Relaxed structures from a DFT study of the aqueous cleavage of the Si-O bond of SiF3-OB(OH)2 (a cluster model of borosilicate glass) by water (helped by H3PO4); 3 further explicit waters

They can include metastable forms and fragments. Learned potentials proposed many of the starting structures.

The reactants' complex (1 B, 3 F, 13 H, 11 O, 1 P and 1 Si atoms, singlet), relaxed in B3LYP-D4 in a continuum of water:
30
pbc="F F F"
O -2.598 -0.21 -1.658
B -2.042 0.931 -1.141
O -1.699 1.986 -1.912
O -1.829 0.974 0.23
Si -2.149 0.176 1.565
F -1.476 0.836 2.835
F -3.715 0.304 1.858
F -1.91 -1.388 1.545
O 0.695 -2.898 0.725
O 0.6 -0.239 1.293
P 1.513 0.507 0.379
O 3.023 0.117 0.572
O 1.132 0.317 -1.133
O 1.587 2.054 0.605
O -0.148 -1.853 -1.682
O 3.397 -2.453 0.629
O -0.288 3.68 -0.292
H -2.755 -0.165 -2.614
H -1.233 2.688 -1.396
H 0.018 -2.395 -0.876
H 0.553 -1.987 1.086
H -0.85 4.013 0.427
H 3.201 -0.887 0.588
H 2.466 -2.784 0.652
H -1.085 -1.585 -1.634
H 0.627 -0.546 -1.36
H 0.241 -3.507 1.327
H 3.77 -2.784 -0.203
H 0.832 2.628 0.269
H 0.12 4.469 -0.685

The products' complex (1 B, 3 F, 13 H, 11 O, 1 P and 1 Si atoms, singlet), relaxed in B3LYP-D4 in a continuum of water:
30
pbc="F F F"
O 1.874 -3.39 1.425
B 1.595 -2.122 0.991
O 2.252 -1.659 -0.144
O 0.705 -1.328 1.635
Si -2.726 -1.461 0.481
F -2.556 -2.368 1.773
F -4.232 -1.639 0.014
F -1.819 -2.14 -0.639
O 3.488 0.873 -0.077
O 0.021 1.559 -1.759
P 0.229 2.106 -0.309
O -0.66 3.384 -0.205
O -0.089 1.065 0.731
O 1.671 2.679 -0.159
O -2.418 0.073 0.716
O 0.449 -0.92 -2.157
O -3.171 2.712 -0.138
H 1.376 -3.639 2.219
H 2.878 -2.303 -0.512
H 2.413 1.969 -0.111
H 3.999 0.906 0.748
H 0.189 0.552 -1.907
H -1.661 3.18 -0.206
H -3.131 1.763 0.099
H -1.468 0.462 0.749
H 3.058 -0.012 -0.08
H 1.116 -1.193 -1.488
H -0.352 -1.414 -1.918
H -3.591 2.739 -1.012
H 0.563 -0.435 1.238

An intermediate (1 B, 3 F, 13 H, 11 O, 1 P and 1 Si atoms, singlet), relaxed in B3LYP-D4 in a continuum of water:
30
pbc="F F F"
O -1.272 -2.792 0.995
B -1.693 -1.5 1.153
O -2.813 -1.135 0.43
O -1.033 -0.641 1.988
Si -1.092 0.996 2.261
F -1.298 1.492 3.799
F -2.798 1.055 2.044
F 0.593 1.048 2.488
O -2.593 -0.805 -2.3
O -0.472 0.343 -2.805
P 0.642 0.397 -1.76
O 0.466 -0.79 -0.79
O 1.984 0.336 -2.543
O 0.691 1.737 -0.976
O -0.909 2.081 0.987
O 2.121 -0.733 1.082
O 3.932 0.398 -0.801
H -0.459 -2.981 1.487
H -3.151 -0.272 0.733
H -2.672 -0.98 -1.329
H -2.621 -1.676 -2.728
H -1.746 2.381 0.598
H 1.143 -0.819 0.021
H 2.803 0.383 -1.945
H 2.871 -0.292 0.628
H 0.056 1.865 -0.183
H 4.283 1.288 -0.633
H 1.724 -0.062 1.679
H 4.709 -0.148 -1.008
H -1.396 -0.172 -2.572

An intermediate (1 B, 3 F, 13 H, 11 O, 1 P and 1 Si atoms, singlet), relaxed in B3LYP-D4 in a continuum of water:
30
pbc="F F F"
O -2.485 -2.667 0.97
B -2.386 -1.307 1.053
O -3.069 -0.589 0.098
O -1.638 -0.721 2.042
Si -1.057 0.784 2.389
F -1.736 1.619 3.612
F -2.091 1.593 1.312
F 0.109 0.204 3.435
O -2.673 -1.147 -2.554
O -0.302 -0.405 -2.973
P 0.55 0.159 -1.815
O 0.799 -1.05 -0.828
O 1.901 0.505 -2.535
O -0.041 1.335 -1.093
O 0.236 1.35 1.38
O 2.386 -0.029 1.12
O 3.761 1.315 -0.835
H -1.976 -3.125 1.656
H -2.957 0.37 0.233
H -2.876 -0.996 -1.598
H -2.756 -2.105 -2.687
H 0.061 1.431 0.342
H 1.369 -0.823 -0.043
H 2.626 0.853 -1.929
H 3.034 0.445 0.545
H 1.133 0.878 1.462
H 3.809 2.278 -0.719
H 2.886 -0.483 1.816
H 4.661 1.04 -1.079
H -1.28 -0.712 -2.777

An intermediate (1 B, 3 F, 13 H, 11 O, 1 P and 1 Si atoms, singlet), relaxed in B3LYP-D4 in a continuum of water:
30
pbc="F F F"
O 1.418 -3.307 1.482
B 1.609 -2.015 1.108
O 2.729 -1.604 0.462
O 0.586 -1.111 1.44
Si -1.346 -1.404 1.477
F -1.08 -2.263 2.815
F -2.964 -1.731 1.47
F -1.108 -2.169 0.057
O -1.371 1.602 -2.04
O 2.015 0.786 -0.906
P 1.416 1.97 -0.01
O 0.481 2.824 -0.819
O 0.865 1.381 1.271
O 2.719 2.777 0.414
O -1.557 0.216 1.512
O 0.049 -0.625 -2.094
O -3.245 1.366 -0.331
H 2.126 -3.899 1.188
H 2.672 -0.707 0.074
H 3.127 3.3 -0.299
H -2.166 1.493 -1.386
H 1.321 0.255 -1.393
H -0.65 2.167 -1.552
H -3.943 0.743 -0.589
H -0.776 0.819 1.448
H -0.94 0.7 -2.143
H 0.235 -1.064 -2.94
H -0.293 -1.317 -1.499
H -2.764 0.933 0.414
H 0.835 -0.113 1.369

An intermediate (1 B, 3 F, 13 H, 11 O, 1 P and 1 Si atoms, singlet), relaxed in B3LYP-D4 in a continuum of water:
30
pbc="F F F"
O -2.556 -0.261 -1.548
B -2.058 0.928 -1.054
O -1.982 2.031 -1.853
O -1.621 0.971 0.237
Si -1.396 0.086 1.598
F -1.024 0.898 2.955
F -3.022 0.092 2.001
F -1.406 -1.553 1.664
O 0.531 -3.167 0.443
O 0.369 -0.057 1.255
P 1.401 0.662 0.39
O 2.81 0.197 0.834
O 1.154 0.401 -1.112
O 1.444 2.196 0.611
O -0.039 -1.682 -1.78
O 3.062 -2.313 1.042
O -0.285 3.78 -0.514
H -2.863 -0.193 -2.465
H -1.479 2.755 -1.417
H 0.123 -2.322 -1.043
H -0.112 -2.729 1.032
H -0.738 4.307 0.166
H 2.941 -0.833 0.914
H 2.169 -2.687 0.829
H -0.986 -1.439 -1.72
H 0.66 -0.497 -1.398
H 0.332 -4.115 0.492
H 3.661 -2.669 0.366
H 0.751 2.784 0.155
H 0.162 4.43 -1.081
